Relaxed structures: Pnma Bi2S3(100) on P4/nmm LaOF(101)

2 cells of Bi2S3(100) on 3 of LaOF(101), with [010] along [010]; the film is strained by +1.8% and −4.4% in the plane and +1.6% along its normal. The learned potential PET-MAD placed the film on the substrate, for up to three pairs of terminations. DFT then relaxed up to 6 Å on each side of the interface, with the rest of the substrate held and the rest of the film rigid, and the same atoms of each slab alone.

The interface (32 Bi, 36 F, 36 La, 36 O and 48 S atoms), relaxed in r2SCAN+rVV10:
188
Lattice="4.0587 0 0 0 21.2301 0 0 0 56" pbc="T T F"
O 2.03 1.323 6.642
O 2.03 8.399 6.642
O 2.03 15.476 6.642
F 0.004 4.91 6.657
F 0.004 11.986 6.657
F 0.004 19.063 6.657
La 0.003 0.354 7.324
La 0.003 7.431 7.324
La 0.003 14.507 7.324
La 2.028 3.521 7.531
La 2.028 10.597 7.531
La 2.028 17.674 7.531
O 0.001 2.499 8.282
F 2.031 6.055 8.313
O 0.001 9.575 8.282
F 2.031 13.132 8.313
O 0.001 16.652 8.282
F 2.031 20.208 8.313
F 0.003 0.146 9.885
O 2.029 3.666 9.9
F 0.003 7.223 9.885
O 2.029 10.742 9.9
F 0.003 14.299 9.885
O 2.029 17.819 9.9
La 0 2.652 10.635
La 0 9.729 10.635
La 0 16.806 10.635
La 2.026 5.861 10.854
La 2.026 12.938 10.854
La 2.026 20.015 10.854
F 2.029 1.304 11.582
O 0 4.842 11.582
F 2.029 8.381 11.582
O 0 11.919 11.582
F 2.029 15.457 11.582
O 0 18.996 11.582
F 0 2.468 13.244
O 2.029 6.006 13.244
F 0 9.544 13.244
O 2.029 13.083 13.244
F 0 16.621 13.244
O 2.029 20.16 13.244
La 0 4.979 13.964
La 0 12.055 13.964
La 0 19.132 13.964
La 2.029 1.121 14.187
La 2.029 8.198 14.187
La 2.029 15.274 14.187
O 0 0.093 14.907
F 2.029 3.632 14.907
O 0 7.17 14.907
F 2.029 10.708 14.907
O 0 14.247 14.907
F 2.029 17.785 14.907
O 2.029 1.257 16.569
F 0 4.796 16.569
O 2.029 8.334 16.569
F 0 11.872 16.569
O 2.029 15.411 16.569
F 0 18.949 16.569
La 0 0.23 17.288
La 0 7.306 17.288
La 0 14.383 17.288
La 2.029 3.449 17.512
La 2.029 10.525 17.512
La 2.029 17.602 17.512
O 0 2.421 18.231
F 2.029 5.96 18.231
O 0 9.498 18.231
F 2.029 13.036 18.231
O 0 16.575 18.231
F 2.029 20.113 18.231
F 0 0.047 19.894
O 2.029 3.585 19.894
F 0 7.123 19.894
O 2.029 10.662 19.894
F 0 14.2 19.894
O 2.029 17.738 19.894
La 0.001 2.571 20.616
La 4.058 9.636 20.619
La 0.001 16.691 20.623
La 2.028 12.851 20.832
La 2.034 19.93 20.82
La 2.029 5.782 20.861
F 2.033 1.182 21.534
O 4.057 11.836 21.549
O 4.058 4.737 21.616
F 2.026 8.296 21.573
F 2.031 15.375 21.604
O 0.006 18.919 21.585
F 0.01 2.096 23.145
O 2.028 6.003 23.2
F 4.05 9.468 23.152
O 2.026 12.962 23.178
F 0.005 16.589 23.168
O 2.042 20.096 23.229
La 4.053 11.997 23.909
La 0.011 18.963 23.922
La 0 4.986 23.998
La 2.043 1.028 24.067
La 2.024 8.126 24.137
La 2.03 15.132 24.189
F 2.029 3.512 24.31
O 0.002 14.209 24.632
O 4.056 7.172 24.845
F 2.039 17.692 24.801
F 2.003 10.487 24.855
O 0.026 21.172 25.098
S 2.139 12.762 26.792
S 2.104 1.966 26.872
Bi 0.064 0.293 27.382
Bi 0.158 11.134 27.595
S 0.087 4.851 27.711
S 0.116 15.64 27.742
S 2.1 9.315 28.763
S 2.095 19.838 28.811
Bi 2.072 3.636 29.034
Bi 2.139 14.426 28.983
Bi 0.105 7.231 29.471
Bi 0.104 17.945 29.671
S 0.1 1.569 29.915
S 0.109 12.182 29.914
S 2.103 5.961 30.7
S 2.118 16.576 30.829
Bi 2.021 10.418 31.191
Bi 1.944 21.162 31.166
S 0.071 8.652 31.767
S 0.063 19.351 31.889
S 2.433 3.313 32.685
S 2.433 13.928 32.685
Bi 0.403 5.046 33.289
Bi 0.403 15.661 33.289
S 0.405 0.657 33.74
S 0.405 11.272 33.74
S 2.436 6.731 34.615
S 2.436 17.346 34.615
Bi 2.432 1.897 34.997
Bi 2.432 12.512 34.997
Bi 0.405 8.822 35.307
Bi 0.405 19.438 35.307
S 0.405 3.984 35.691
S 0.405 14.599 35.691
S 2.437 10.056 36.567
S 2.437 20.671 36.567
Bi 2.435 5.675 37.021
Bi 2.435 16.29 37.021
S 0.405 7.411 37.623
S 0.405 18.026 37.623
S 2.432 2.098 38.464
S 2.432 12.713 38.464
Bi 0.403 0.366 39.074
Bi 0.403 10.98 39.074
S 0.402 4.756 39.519
S 0.402 15.371 39.519
S 2.43 9.294 40.397
S 2.43 19.909 40.397
Bi 2.432 3.517 40.776
Bi 2.432 14.132 40.776
Bi 0.402 7.205 41.09
Bi 0.402 17.82 41.09
S 0.401 1.431 41.474
S 0.401 12.046 41.474
S 2.429 5.969 42.346
S 2.429 16.584 42.346
Bi 2.429 10.353 42.798
Bi 2.429 20.968 42.798
S 0.401 8.617 43.405
S 0.401 19.232 43.405
S 2.456 3.361 44.245
S 2.456 13.976 44.245
Bi 0.429 5.113 44.875
Bi 0.429 15.728 44.875
S 0.424 0.636 45.321
S 0.424 11.251 45.321
S 2.456 6.827 46.195
S 2.456 17.442 46.195
Bi 2.451 1.94 46.519
Bi 2.451 12.555 46.519
S 0.426 3.974 47.248
Bi 0.427 9.031 47.172
S 0.426 14.589 47.248
Bi 0.427 19.646 47.172
S 2.455 10.242 48.378
S 2.455 20.857 48.378
Bi 2.455 5.778 48.526
Bi 2.455 16.393 48.526
S 0.426 7.338 49.354
S 0.426 17.953 49.354

The strained slab of Pnma Bi2S3(100) alone (32 Bi and 48 S atoms), relaxed in r2SCAN+rVV10:
80
Lattice="4.0587 0 0 0 21.2301 0 0 0 35.84" pbc="T T F"
S 2.511 2.03 6.608
S 2.511 12.645 6.608
Bi 0.48 0.471 7.443
Bi 0.48 11.086 7.443
S 0.481 4.934 7.581
S 0.481 15.549 7.581
S 2.511 9.28 8.714
S 2.511 19.895 8.714
Bi 2.51 3.723 8.786
Bi 2.51 14.338 8.786
Bi 0.482 7.242 9.444
Bi 0.482 17.857 9.444
S 0.483 1.519 9.772
S 0.483 12.134 9.772
S 2.51 5.942 10.642
S 2.51 16.557 10.642
Bi 2.509 10.417 11.086
Bi 2.509 21.032 11.086
S 0.483 8.663 11.718
S 0.483 19.278 11.718
S 2.524 3.309 12.563
S 2.524 13.924 12.563
Bi 0.493 5.042 13.167
Bi 0.493 15.657 13.167
S 0.495 0.654 13.618
S 0.495 11.269 13.618
S 2.526 6.728 14.493
S 2.526 17.343 14.493
Bi 2.522 1.893 14.875
Bi 2.522 12.508 14.875
Bi 0.495 8.819 15.185
Bi 0.495 19.434 15.185
S 0.495 3.98 15.569
S 0.495 14.595 15.569
S 2.527 10.052 16.445
S 2.527 20.667 16.445
Bi 2.525 5.672 16.899
Bi 2.525 16.287 16.899
S 0.495 7.408 17.501
S 0.495 18.023 17.501
S 2.523 2.094 18.342
S 2.523 12.709 18.342
Bi 0.493 0.362 18.952
Bi 0.493 10.977 18.952
S 0.492 4.753 19.397
S 0.492 15.368 19.397
S 2.521 9.291 20.275
S 2.521 19.906 20.275
Bi 2.523 3.513 20.654
Bi 2.523 14.128 20.654
Bi 0.492 7.202 20.968
Bi 0.492 17.817 20.968
S 0.491 1.427 21.352
S 0.491 12.042 21.352
S 2.52 5.966 22.224
S 2.52 16.581 22.224
Bi 2.519 10.35 22.676
Bi 2.519 20.965 22.676
S 0.492 8.613 23.283
S 0.492 19.228 23.283
S 2.546 3.357 24.123
S 2.546 13.972 24.123
Bi 0.52 5.11 24.753
Bi 0.52 15.725 24.753
S 0.515 0.632 25.199
S 0.515 11.247 25.199
S 2.546 6.823 26.073
S 2.546 17.438 26.073
Bi 2.542 1.936 26.397
Bi 2.542 12.551 26.397
Bi 0.517 9.027 27.049
Bi 0.517 19.642 27.049
S 0.516 3.971 27.126
S 0.516 14.586 27.126
S 2.546 10.238 28.256
S 2.546 20.853 28.256
Bi 2.546 5.775 28.404
Bi 2.546 16.39 28.404
S 0.517 7.334 29.232
S 0.517 17.949 29.232
